Crystal record: Na2SnICl3 (Amm2)

Na2SnICl3 was modelled from Na2SnBr4 (Cmmm; itself a constructed crystal) by replacing Br by I, then replacing 75% of the I by Cl in an ordered pattern.

We optimised the atoms and lattice with plane-wave PBEsol in VASP, keeping the symmetry. For comparison we relaxed it with the hybrid HSE06 (VASP) and the machine-learned potential PET-OMat-S.

Computing times, on virtual CPUs of a shared Intel Xeon server
Method | k-points | One run
PBEsol (VASP) | 4×4×6 | 58 s on 1 CPU
HSE06 (VASP) | 3×3×4 | 2 min on 12 CPUs
PET-OMat-S | n/a | under 1 s on 1 CPU
One run is the wall time to compute the 7-atom cell from scratch, at fixed geometry with those k-points, plus any analysis of its bands, orbitals and charges, which differs between methods. Semilocal runs correct the energies, forces and stresses of HSE06 (VASP) for a coarse k-mesh, and a single run's time leaves them out.

Spin-orbit coupling is left out of the properties listed below, though the crystal holds I. The formation energy's elemental references include the I2 molecule. The HSE06 k-mesh is coarse, which can put its gap about 0.05 eV off.

The crystal is orthorhombic (Amm2). Its primitive cell in POSCAR format:
Na2SnICl3
1.0
3.9842 -6.061 0
3.9842 6.061 0
0 0 4.1257
Na Cl I Sn
2 3 1 1
Direct
0.9995 0.4611 0
0.4611 0.9995 0
0.26 0.26 0
0.7209 0.2553 0.5
0.2553 0.7209 0.5
0.7966 0.7966 0
0.5066 0.5066 0.5

Na has 5 Cl at 2.81 to 2.91 and 1 I at 3.31 Å; Sn has 4 Cl at 2.83 to 2.85 and 2 I at 3.10 Å.

Property | PBEsol | HSE06 | PET-OMat-S
Band gap (eV) | 2.58 | 3.47 | n/a
Formation energy (eV/atom) | −1.388 | −1.403 | −1.484
Volume per atom (Å³) | 28.46 | 29.87 | 30.43
Bulk modulus (GPa) | 17 | n/a | 14
Harmonic-mean electron mass (m_e) | 0.490 | n/a | n/a
Harmonic-mean hole mass (m_e) | 0.99 | n/a | n/a
Shear modulus (GPa) | 8 | n/a | 7
Debye temperature from elasticity (K) | 170 | n/a | 159

In PBEsol the gap is indirect; the valence edge is mainly Cl p, I p and Sn s; the conduction edge is mainly Sn p.

At 0 K, PBEsol finds no imaginary vibration at the zone centre. Its PBEsol energy of mixing from Na2SnI4 and Na2SnCl4 in the Cmmm structure is −5 meV/atom.